Relaxed structures: R-3 BiI3(0001) on R-3m Bi2Se3(0001)

1 cell of BiI3(0001) on 3 of Bi2Se3(0001), with [11-20] along [10-10]; the film is strained by −5.0% and −5.0% in the plane and +4.1% along its normal. The learned potential PET-MAD placed the film on the substrate, for up to three pairs of terminations. DFT then relaxed up to 6 Å on each side of the interface, with the rest of the substrate held and the rest of the film rigid, and the same atoms of each slab alone.

The interface (24 Bi, 18 I and 27 Se atoms), relaxed in r2SCAN+rVV10:
69
Lattice="0 7.1838 0 -6.2213 -3.5919 0 0 0 60.48" pbc="T T F"
Se -6.213 -3.585 6.529
Se -4.139 0.007 6.529
Se -2.066 3.599 6.529
Bi -4.141 -2.388 8.068
Bi -6.215 1.204 8.068
Bi -2.067 1.204 8.068
Se -6.216 -1.194 10.004
Se -2.069 -1.194 10.004
Se -4.143 2.398 10.004
Bi -4.148 0 11.923
Bi 0 0 11.923
Bi -2.074 3.592 11.923
Se -4.148 -2.395 13.482
Se -2.074 1.197 13.482
Se 0 4.789 13.482
Se -2.074 -1.197 16.229
Se -4.148 2.395 16.229
Se 0 2.395 16.229
Bi -4.148 0 17.787
Bi 0 0 17.787
Bi -2.074 3.592 17.787
Se -4.148 -2.395 19.723
Se -2.074 1.197 19.723
Se 0 4.789 19.723
Bi -2.074 -1.197 21.658
Bi -4.148 2.395 21.658
Bi 0 2.395 21.658
Se -4.148 0 23.217
Se 0 0 23.217
Se -2.074 3.592 23.217
Se -4.148 -2.395 25.964
Se -2.074 1.197 25.964
Se 0 4.789 25.964
Bi -2.074 -1.197 27.522
Bi -4.148 2.395 27.522
Bi 0 2.395 27.522
Se -4.156 -0.006 29.437
Se -6.218 3.584 29.437
Se -2.076 3.597 29.437
Bi -2.084 1.19 31.36
Bi -4.159 4.781 31.373
Bi -0.011 4.78 31.374
Se -2.079 -1.192 32.91
Se -4.146 2.385 32.911
Se -0.014 2.382 32.911
I -4.104 0.029 35.951
I -0.075 0.027 35.95
I -2.085 3.519 35.952
Bi -4.165 -2.402 37.826
Bi -0.015 4.786 37.82
I -2.095 -1.144 39.699
I -4.113 2.36 39.706
I -0.075 2.352 39.694
I -6.204 -3.557 43.065
I -4.155 -0.047 43.063
I -2.138 3.608 43.063
Bi -0.016 4.788 44.941
Bi -2.092 1.2 44.96
I -6.199 -1.206 46.843
I -4.176 2.44 46.84
I -2.121 5.958 46.838
I -4.22 0.024 50.203
I -2.04 3.632 50.2
I -0.01 7.126 50.204
Bi -4.165 -2.393 52.082
Bi -2.091 1.201 52.076
I -4.225 2.357 53.945
I -0.025 2.465 53.945
I -2.038 5.965 53.951

The strained slab of R-3 BiI3(0001) alone (6 Bi and 18 I atoms), relaxed in r2SCAN+rVV10:
24
Lattice="0 7.1838 0 -6.2213 -3.5919 0 0 0 32" pbc="T T F"
I -4.116 0.026 6.992
I -0.073 0.022 6.996
I -2.087 3.523 6.995
Bi -4.166 -2.404 8.87
Bi -0.019 4.784 8.869
I -2.098 -1.143 10.744
I -4.113 2.362 10.748
I -0.07 2.352 10.742
I -6.204 -3.557 14.122
I -4.155 -0.047 14.12
I -2.138 3.608 14.12
Bi -2.092 1.2 16.016
Bi -0.016 4.788 15.998
I -6.199 -1.206 17.899
I -4.176 2.44 17.897
I -2.121 5.958 17.894
I -4.22 0.024 21.26
I -2.04 3.632 21.256
I -0.01 7.126 21.261
Bi -4.165 -2.393 23.138
Bi -2.091 1.201 23.133
I -4.225 2.357 25.001
I -0.025 2.465 25.001
I -2.038 5.965 25.008
